Relaxed surfaces of MgHgSi2P4 (I-4)

Miller indices refer to the conventional cell with roughly a = 5.7 Å, c = 10.4 Å. A slab's termination, or an adsorbate's site, needn't be the most stable one. Unless it was free, the lattice is the bulk crystal's, which may come from another functional.

A (110) slab (3 Hg, 3 Mg, 12 P and 6 Si atoms), relaxed in r2SCAN with the first 8 atoms held:
24
Lattice="6.5791 0 0 -1.6854 6.3595 0 0 0 24.7003" pbc="T T F"
P 5.677 0.932 11.172
Hg 3.29 0 11.334
Si -0.843 3.18 11.334
P 1.315 3.813 11.495
P 4.589 3.859 13.152
Mg 0 0 13.34
Si 2.447 3.18 13.34
P 2.339 0.935 13.528
P 1.64 4.079 6.873
P 5.525 0.483 7.38
Hg -0.464 2.978 7.655
Si 1.804 5.994 7.793
P 2.12 0.74 9.122
Mg 2.422 3.265 9.225
Si 4.879 6.346 9.311
P 4.77 4.113 9.541
P 1.533 4.115 15.163
Si 3.302 0.005 15.369
P 5.458 0.711 15.54
Hg 5.659 3.311 15.459
Si -1.458 5.919 16.888
Mg 2.688 3.006 17.082
P 2.235 0.473 17.277
P 4.857 4.029 17.85

A (100) slab (4 Hg, 4 Mg, 16 P and 8 Si atoms), relaxed in r2SCAN:
32
Lattice="5.6741 0 0 0 10.4281 0 0 0 25.6308" pbc="T T F"
P 1.767 3.17 7.142
P 3.516 1.687 7.401
Si 5.597 2.447 8.348
Mg 2.562 4.721 8.869
P 0.615 0.392 8.986
Hg 5.661 8.241 9.176
Si 2.718 0.863 9.363
P 4.705 3.968 9.823
P 3.631 9.307 10.059
P 1.438 6.559 10.193
Hg 2.744 2.516 11.221
Mg 5.536 0.079 11.406
Si 5.652 5.253 11.352
Si 2.733 7.902 11.486
P 4.249 6.61 12.516
P 1.308 3.993 12.731
P 1.529 9.207 12.9
P 4.262 1.396 13.115
Si 0.104 2.688 14.145
Mg 2.975 5.293 14.225
Si 2.859 0.039 14.279
Hg 0.093 7.731 14.41
P 1.399 1.345 15.438
P 4.881 4.093 15.572
P 3.806 9.182 15.808
Si 0.119 6.077 16.267
Hg 2.85 3.027 16.455
P 2.222 5.606 16.644
Mg 0.275 9.935 16.762
Si 2.914 7.661 17.283
P 4.995 6.901 18.23
P 1.07 8.384 18.489

A (102) slab (6 Hg, 6 Mg, 24 P and 12 Si atoms), relaxed in r2SCAN with the first 16 atoms held:
48
Lattice="5.6741 0 0 0 15.4119 0 0 0 24.2528" pbc="T T F"
P 4.237 3.534 10.999
Mg 2.837 1.439 11.181
Si 2.837 5.292 11.181
P 4.008 7.218 11.209
Si 2.837 9.145 11.181
Hg 2.837 12.998 11.181
P 4.503 14.952 11.183
P 4.274 10.876 11.334
P 1.4 9.151 12.919
Hg 0 3.203 13.101
P 1.666 5.157 13.103
Mg 0 7.056 13.101
Si 0 10.909 13.101
P 1.171 12.835 13.128
Si 0 14.762 13.101
P 1.437 1.081 13.254
P 4.36 7.823 6.895
P 4.751 3.679 7.135
P 4.037 11.378 7.15
P 4.341 14.972 7.447
Mg 3.3 5.643 7.637
Hg 3.123 1.921 7.764
Si 3.267 9.409 7.791
Si 3.17 13.216 8.016
P 1.294 13.278 9.105
Si 5.614 3.541 9.158
Hg 5.609 7.308 9.154
Mg 5.622 11.159 9.17
Si 5.657 15.126 9.244
P 1.163 1.612 9.292
P 1.644 9.308 9.298
P 1.448 5.253 9.363
P 4.218 14.762 14.852
Si 2.845 4.915 15.025
Hg 2.842 8.838 15.02
P 4.481 10.789 15.005
Si 2.774 1.108 15.117
P 4.023 3.02 15.076
P 4.222 6.733 15.166
Mg 2.763 12.706 15.183
Si 0.352 6.832 16.366
Si 0.438 10.629 16.5
Mg 0.373 2.849 16.551
Hg 0.44 14.451 16.578
P 1.564 5.085 16.866
P 1.921 1.001 17.133
P 1.259 8.673 17.16
P 1.475 12.249 17.382

A (101) slab (3 Hg, 3 Mg, 12 P and 6 Si atoms), relaxed in r2SCAN with the first 8 atoms held:
24
Lattice="5.6741 0 0 -2.8371 5.9359 0 0 0 28.4415" pbc="T T F"
P 1.437 3.555 12.144
Si 0 1.868 12.559
P 1.171 0.054 13.208
Si 2.837 4.158 13.805
P 4.237 2.436 14.202
Mg 2.837 0.512 15.051
P 1.666 4.651 15.668
Hg 0 2.802 16.297
P 4.105 0.513 7.287
P 1.16 2.764 7.998
Si 0.3 4.761 8.24
Si -0.07 1.041 8.791
P -1.601 5.152 9.271
Mg 2.758 3.106 9.912
P 4.489 1.461 10.726
Hg -0.008 5.523 11.264
P 1.444 0.857 17.166
Si 2.855 5.081 17.507
P 4.006 3.285 18.29
Si 2.778 1.478 18.871
P 1.33 5.616 19.133
Mg 0.338 3.444 19.778
Hg 0.244 0.448 20.608
P 2.056 1.977 20.945

A (101) slab (6 Hg, 6 Mg, 24 P and 12 Si atoms), relaxed in r2SCAN with the first 22 atoms held:
48
Lattice="5.6741 0 0 0 11.8718 0 0 0 29.9022" pbc="T T F"
Mg 2.837 3.224 11.528
Mg 0 9.16 11.528
P 4.503 1.427 12.144
P 1.666 7.363 12.144
Hg 0 5.514 12.774
Hg 2.837 11.45 12.774
P 1.437 3.555 13.605
P 4.274 9.491 13.605
Si 0 1.868 14.02
Si 2.837 7.804 14.02
P 1.171 0.054 14.669
P 4.008 5.99 14.669
Si 2.837 4.158 15.266
Si 0 10.094 15.266
P 4.237 2.436 15.662
P 1.4 8.372 15.662
Mg 2.837 0.512 16.512
Mg 0 6.448 16.512
P 1.666 4.651 17.128
P 4.503 10.587 17.128
Hg 0 2.802 17.758
Hg 2.837 8.738 17.758
P 3.65 4.79 7.514
Hg 3.186 2.435 8.238
P 1.86 5.999 8.393
P 4.381 0.257 8.529
Si 5.534 4.689 9.023
P 4.102 8.648 9.506
P 1.039 2.831 9.63
Si 3.157 10.6 9.582
Si 5.656 0.991 10.241
Si 2.888 6.879 10.289
P 1.341 11.098 10.683
P 4.299 5.218 10.803
P 4.293 6.735 18.509
P 1.44 0.847 18.589
Si 2.823 5.129 19.025
Si 5.673 11.024 19.009
P 4.031 3.297 19.737
P 1.143 9.203 19.685
Si 2.824 1.409 20.31
Si 5.545 7.428 20.287
P 4.068 11.34 20.62
P 1.544 5.932 20.783
Mg 3.106 8.114 20.861
Mg 0.471 3.691 21.158
Hg 0.134 0.521 21.933
P 1.98 1.995 22.306
